Relaxed surfaces of SiMn5O12 (P-1)

Miller indices refer to the conventional cell with roughly a = 5.2 Å, b = 4.4 Å, c = 7.2 Å, alpha = 90.0°, beta = 94.3°, gamma = 90.0°. A slab's termination, or an adsorbate's site, needn't be the most stable one. Unless it was free, the lattice is the bulk crystal's, which may come from another functional.

A (11-1) slab (40 Mn, 96 O and 8 Si atoms), relaxed in r2SCAN+U:
144
Lattice="8.5332 0 0 2.8504 12.3019 0 0 0 26.045" pbc="T T F"
O 2.825 0.017 7.118
O 8.517 6.168 7.118
O 8.537 0.029 7.156
O 2.866 6.049 7.154
O 5.695 6.18 7.156
O 8.558 12.2 7.154
O 1.342 4.257 8.145
O 7.033 10.408 8.145
O 1.398 1.891 8.186
O 4.422 1.924 8.212
O 4.446 4.194 8.233
O 7.09 8.042 8.186
O 10.114 8.075 8.212
O 10.138 10.345 8.233
Mn 4.314 0.006 8.296
O 6.994 1.93 8.263
Mn 2.882 3.093 8.308
O 7.005 4.195 8.263
Mn 4.287 6.12 8.274
Mn 7.049 6.141 8.331
Mn 1.473 6.157 8.296
O 4.152 8.081 8.263
Mn 8.574 9.244 8.308
O 4.164 10.346 8.263
Mn 4.208 12.292 8.331
Mn 9.979 12.271 8.274
Mn 8.503 3.056 8.478
Mn 5.662 9.207 8.478
Si 5.695 3.053 8.588
Si 2.854 9.204 8.588
O 0.006 0.028 9.618
O 2.841 0.002 9.558
O 2.851 6.075 9.551
O 5.698 6.179 9.618
O 8.533 6.153 9.558
O 8.543 12.226 9.551
O 5.696 3.038 10.262
O 2.841 3.086 10.338
O 8.53 3.115 10.27
O 2.855 9.189 10.262
O 8.533 9.237 10.338
O 5.688 9.266 10.27
Si 0.005 0.002 11.429
Mn 2.819 0.001 11.403
Mn 5.705 -0.001 11.42
O 4.259 1.2 11.447
Mn 2.863 6.15 11.42
Si 5.697 6.153 11.429
Mn 8.511 6.152 11.403
O 9.951 7.351 11.447
O 1.336 1.168 11.456
O 7.204 1.167 11.456
Mn 1.438 3.067 11.516
Mn 4.255 3.087 11.51
Mn 7.117 3.074 11.546
O 1.427 4.952 11.484
O 4.36 4.99 11.461
O 7.024 4.98 11.455
O 4.363 7.318 11.456
O 7.028 7.319 11.456
Mn 4.275 9.225 11.546
Mn 7.13 9.218 11.516
Mn 9.947 9.238 11.51
O 4.182 11.131 11.455
O 7.119 11.102 11.484
O 10.052 11.141 11.461
O 5.71 3.044 12.709
O 2.843 3.071 12.726
O 2.869 9.195 12.709
O 8.534 9.222 12.726
O 8.519 3.098 12.757
O 5.677 9.249 12.757
O 2.823 0.043 13.336
O 5.691 0.016 13.319
O 5.707 6.139 13.288
O 2.849 6.167 13.319
O 8.515 6.194 13.336
O 2.865 12.29 13.288
Mn 1.417 0.013 14.499
Mn 4.278 0 14.535
Mn 7.095 0.02 14.529
Mn 1.437 6.151 14.535
Mn 4.253 6.171 14.529
Mn 7.108 6.164 14.499
O 1.329 1.92 14.589
O 4.274 1.887 14.598
O 7.197 1.919 14.589
Mn 2.829 3.088 14.625
Mn 5.714 3.086 14.642
Si 8.528 3.085 14.616
O 1.332 4.248 14.584
O 4.265 4.286 14.56
O 7.201 4.258 14.59
O 9.966 8.037 14.598
O 4.356 8.07 14.589
O 7.021 8.071 14.589
Mn 2.873 9.237 14.642
Si 5.686 9.236 14.616
Mn 8.521 9.239 14.625
O 4.36 10.408 14.59
O 7.024 10.399 14.584
O 9.957 10.437 14.56
O 5.693 0.001 15.707
O 2.851 6.152 15.707
O 2.837 0.049 15.783
O 5.695 6.123 15.775
O 8.529 6.2 15.783
O 2.854 12.274 15.775
O 8.527 3.059 16.427
O 5.686 9.21 16.427
O 5.692 3.084 16.487
O 2.841 3.163 16.494
O 2.851 9.235 16.487
O 8.533 9.314 16.494
Si 2.838 0.034 17.457
Si 8.53 6.185 17.457
Mn 0.03 0.031 17.567
Mn 5.722 6.182 17.567
Mn 4.219 3.081 17.749
Mn 7.176 3.097 17.714
Mn 2.809 6.145 17.737
Mn 4.335 9.248 17.714
Mn 9.911 9.232 17.749
Mn 8.501 12.296 17.737
O 1.539 1.157 17.782
O 4.112 1.163 17.833
Mn 1.405 3.118 17.771
O 1.246 5.044 17.812
O 7.22 5.043 17.782
O 7.231 7.308 17.782
O 9.803 7.313 17.833
Mn 7.096 9.269 17.771
O 4.379 11.194 17.782
O 6.937 11.195 17.812
O 7.135 1.196 17.859
O 4.35 4.981 17.9
O 4.294 7.347 17.859
O 10.042 11.132 17.9
O 5.708 3.07 18.927
O 8.53 3.058 18.889
O 2.826 3.189 18.891
O 2.867 9.221 18.927
O 5.689 9.209 18.889
O 8.518 9.34 18.891

A (-111) slab (40 Mn, 96 O and 8 Si atoms), relaxed in r2SCAN+U:
144
Lattice="8.5332 0 0 2.8501 12.3367 0 0 0 25.9015" pbc="T T F"
O 4.265 0.018 7.1
O 7.032 6.148 7.122
O 9.957 6.187 7.1
O 4.19 12.317 7.122
O 4.386 6.117 7.165
O 10.077 12.286 7.165
O 2.819 1.889 8.089
O 5.764 1.914 8.098
O 2.825 4.262 8.133
O 2.922 8.082 8.098
O 8.511 8.057 8.089
O 8.517 10.431 8.133
Mn 2.869 -0.001 8.239
O 8.561 1.828 8.208
O 5.792 4.348 8.163
O 8.546 4.251 8.191
Mn 2.893 6.166 8.19
Mn 8.56 6.168 8.239
O 5.719 7.996 8.208
O 5.704 10.419 8.191
O 2.95 10.517 8.163
Mn 8.585 12.334 8.19
Si 8.508 0.001 8.315
Mn 4.306 3.105 8.26
Si 5.666 6.169 8.315
Mn 9.998 9.274 8.26
Mn 1.447 3.064 8.423
Mn 7.128 3.074 8.448
Mn 4.287 9.242 8.448
Mn 7.138 9.233 8.423
O 1.336 0.006 9.476
O 4.261 0.033 9.486
O 4.368 6.159 9.487
O 7.027 6.175 9.476
O 9.953 6.201 9.486
O 10.059 12.327 9.487
O 1.447 3.055 10.213
O 7.139 9.224 10.213
O 4.369 3.069 10.294
O 7.031 3.069 10.253
O 4.19 9.238 10.253
O 10.06 9.237 10.294
O 2.867 4.954 11.345
O 8.559 11.123 11.345
Mn 4.289 0.008 11.358
O 2.855 1.195 11.414
O 5.707 1.248 11.383
O 8.532 1.199 11.438
Mn 2.914 3.072 11.44
Si 5.67 3.071 11.445
O 5.694 4.897 11.42
O 8.543 4.95 11.369
Mn 7.101 6.143 11.357
Mn 1.448 6.177 11.358
Mn 4.279 6.155 11.361
O 2.865 7.416 11.383
O 5.69 7.367 11.438
O 8.547 7.363 11.414
Si 2.829 9.24 11.445
Mn 8.605 9.24 11.44
O 2.853 11.065 11.42
O 5.702 11.119 11.369
Mn 4.26 12.312 11.357
Mn 9.971 12.324 11.361
Mn 8.525 3.079 11.46
Mn 5.684 9.247 11.46
O 1.424 3.094 12.62
O 4.363 3.073 12.613
O 7.028 3.078 12.583
O 4.186 9.246 12.583
O 10.055 9.242 12.613
O 7.115 9.262 12.62
O 1.514 6.141 13.318
O 4.179 6.145 13.288
O 7.118 6.124 13.281
O 4.277 12.293 13.281
O 7.206 12.309 13.318
O 9.87 12.313 13.288
Mn 8.55 6.139 14.442
Mn 5.709 12.308 14.442
O 5.677 1.802 14.519
O 2.852 1.851 14.463
O 8.528 1.855 14.487
Mn 7.094 3.042 14.544
Mn 1.441 3.075 14.544
Mn 4.263 3.063 14.54
O 2.848 4.322 14.482
O 8.532 4.268 14.533
Si 2.872 6.147 14.457
Mn 5.629 6.147 14.462
O 2.835 7.97 14.519
O 5.687 8.024 14.487
O 8.543 8.019 14.463
Mn 4.253 9.21 14.544
Mn 7.132 9.243 14.544
Mn 9.955 9.231 14.54
O 5.69 10.436 14.533
O 8.539 10.49 14.482
Si 8.564 12.315 14.457
Mn 11.32 12.315 14.462
O 5.675 4.264 14.557
O 2.833 10.432 14.557
O 1.511 6.149 15.648
O 4.173 6.15 15.607
O 7.203 12.317 15.648
O 9.865 12.318 15.607
O 7.095 6.163 15.688
O 4.254 12.331 15.688
O 1.515 3.044 16.425
O 7.122 3.017 16.415
O 4.174 3.06 16.415
O 4.281 9.185 16.415
O 7.206 9.212 16.425
O 9.866 9.228 16.415
Mn 9.947 6.145 17.454
Mn 7.095 6.154 17.478
Mn 4.254 12.322 17.478
Mn 7.105 12.313 17.454
Si 2.876 3.049 17.587
Mn 4.236 6.113 17.642
Si 8.567 9.217 17.587
Mn 9.927 12.281 17.642
O 2.823 1.222 17.693
Mn 5.649 3.052 17.711
Mn 8.515 3.051 17.662
O 2.75 4.87 17.738
O 8.529 4.968 17.71
O 8.515 7.391 17.693
Mn 2.807 9.221 17.711
Mn 5.673 9.219 17.662
O 8.442 11.038 17.738
O 5.688 11.136 17.71
O 5.62 1.136 17.804
O 8.564 1.161 17.813
O 5.717 4.956 17.769
O 2.778 7.305 17.804
O 5.723 7.33 17.813
O 2.875 11.124 17.769
O 4.156 3.101 18.737
O 9.848 9.269 18.737
O 7.118 3.032 18.802
O 1.51 3.07 18.779
O 4.277 9.2 18.802
O 7.202 9.238 18.779

A (010) slab (30 Mn, 72 O and 6 Si atoms), relaxed in r2SCAN+U with the first 36 atoms held:
108
Lattice="8.5332 0 0 2.8503 8.6949 0 0 0 26.9246" pbc="T T F"
O 5.702 3.043 11.504
O 2.861 7.39 11.504
O 2.846 3.028 11.566
O 8.522 3.046 11.583
O 5.681 7.394 11.583
O 8.538 7.375 11.566
Mn 1.403 2.148 12.408
Mn 4.288 2.187 12.402
Mn 7.113 2.168 12.405
Mn 4.271 6.515 12.405
Mn 7.095 6.496 12.408
Mn 9.98 6.535 12.402
O 2.846 1.307 13.244
O 5.703 1.289 13.227
O 2.862 5.637 13.227
O 8.538 5.655 13.244
O 8.523 1.292 13.306
O 5.681 5.64 13.306
O 1.427 3.476 13.753
O 4.359 3.51 13.768
O 7.024 3.515 13.762
O 7.119 7.823 13.753
O 4.182 7.863 13.762
O 10.051 7.857 13.768
Mn 2.869 4.332 14.593
Si 5.692 4.335 14.587
Mn 8.515 4.339 14.581
Si 2.85 8.683 14.587
Mn 5.674 8.686 14.581
Mn 8.56 8.679 14.593
O 1.333 0.813 15.406
O 4.265 0.847 15.421
O 7.201 0.807 15.412
O 4.36 5.155 15.412
O 7.024 5.161 15.406
O 9.957 5.194 15.421
O 5.7 2.861 7.141
O 2.859 7.208 7.141
O 2.843 2.884 7.157
O 8.527 2.865 7.164
O 5.685 7.212 7.164
O 8.535 7.231 7.157
Mn 1.412 2.221 8.075
Mn 7.113 2.234 8.093
Mn 4.276 2.253 8.07
Mn 4.272 6.582 8.093
Mn 7.104 6.568 8.075
Mn 9.968 6.601 8.07
O 2.847 1.195 8.795
O 5.699 1.171 8.773
O 2.857 5.518 8.773
O 8.539 5.542 8.795
O 8.527 1.178 8.865
O 5.685 5.526 8.865
O 1.429 3.427 9.415
O 4.357 3.463 9.429
O 7.028 3.473 9.421
O 4.186 7.82 9.421
O 7.121 7.774 9.415
O 10.049 7.81 9.429
Mn 2.826 0.01 10.201
Mn 5.711 0.005 10.211
Si 8.534 0.018 10.199
Mn 2.87 4.352 10.211
Si 5.692 4.365 10.199
Mn 8.518 4.358 10.201
O 1.337 0.828 11.019
O 7.197 0.826 11.019
O 4.267 0.871 11.028
O 4.355 5.173 11.019
O 7.029 5.176 11.019
O 9.958 5.218 11.028
O 5.695 3.032 15.886
O 2.853 7.38 15.886
O 2.854 3.034 15.978
O 8.525 3.059 15.988
O 5.683 7.406 15.988
O 8.546 7.381 15.978
Mn 1.415 2.165 16.799
Mn 4.295 2.167 16.797
Mn 7.101 2.172 16.772
Mn 4.259 6.519 16.772
Mn 7.107 6.512 16.799
Mn 9.987 6.515 16.797
O 2.851 1.243 17.618
O 5.709 1.198 17.574
O 8.517 1.273 17.644
O 2.867 5.545 17.574
O 5.676 5.62 17.644
O 8.543 5.591 17.618
O 1.432 3.331 18.248
O 4.398 3.378 18.215
O 6.984 3.396 18.187
O 4.143 7.743 18.187
O 7.124 7.678 18.248
O 10.09 7.725 18.215
Si 8.531 0.082 18.848
Si 5.689 4.429 18.848
Mn 2.806 0.031 18.96
Mn 5.725 0.035 18.968
Mn 2.884 4.382 18.968
Mn 8.497 4.379 18.96
O 1.304 0.586 19.829
O 7.223 0.604 19.825
O 6.996 4.934 19.829
O 4.382 4.951 19.825
O 4.266 0.655 19.86
O 9.958 5.002 19.86

A (10-1) slab (20 Mn, 48 O and 4 Si atoms), relaxed in r2SCAN+U with the first 36 atoms held:
72
Lattice="4.3636 0 0 0.0002 8.5332 0 0 0 31.2339" pbc="T T F"
O 3.522 1.518 11.521
O 3.517 4.182 11.527
O 3.507 7.119 11.487
Mn 4.345 0.027 12.346
Si 4.339 2.85 12.349
Mn 4.333 5.674 12.353
O 0.798 1.518 13.171
O 0.792 4.183 13.177
O 0.807 7.115 13.211
O 2.975 0.02 13.647
O 3.055 2.84 13.65
O 2.993 5.696 13.665
Mn 2.151 1.43 14.523
Mn 2.154 4.254 14.503
Mn 2.149 7.139 14.542
O 1.247 0.019 15.396
O 1.327 2.839 15.399
O 1.31 5.696 15.381
O 3.495 4.277 15.835
O 3.504 1.341 15.874
O 3.51 7.209 15.869
Si 4.327 0.009 16.697
Mn 4.321 2.832 16.7
Mn 4.333 5.719 16.693
O 0.78 1.341 17.524
O 0.786 7.21 17.519
O 0.795 4.274 17.558
O 2.981 2.855 18.013
O 2.963 5.712 17.994
O 3.043 8.532 17.998
Mn 2.142 1.412 18.851
Mn 2.136 4.297 18.89
Mn 2.139 7.121 18.87
O 1.297 2.855 19.728
O 1.235 5.711 19.743
O 1.315 8.531 19.746
O 3.687 1.426 7.074
O 3.742 4.393 7.12
O 3.722 6.996 7.135
Mn 4.294 2.891 7.982
Mn 4.289 8.503 7.982
Si 4.251 5.692 8.109
O 0.967 1.425 8.713
O 0.923 6.995 8.749
O 0.922 4.39 8.756
O 3.042 2.873 9.291
O 3.064 8.53 9.315
O 3.097 5.68 9.351
Mn 2.153 1.443 10.142
Mn 2.154 7.099 10.15
Mn 2.15 4.267 10.172
O 1.3 0.012 10.981
O 1.247 2.854 11.006
O 1.328 5.682 11.034
O 3.467 1.436 20.22
O 3.491 4.361 20.245
O 3.492 7.039 20.241
Mn 4.313 2.877 21.065
Si 4.298 5.703 21.063
Mn 4.304 8.525 21.062
O 0.834 4.372 21.839
O 0.852 1.427 21.876
O 0.82 7.035 21.851
O 3.093 0.001 22.449
O 3.139 5.699 22.4
O 3.118 2.868 22.474
Mn 2.064 1.431 23.209
Mn 2.074 4.296 23.168
Mn 2.073 7.101 23.17
O 1.429 2.875 24.096
O 1.473 5.699 24.128
O 1.425 8.529 24.109
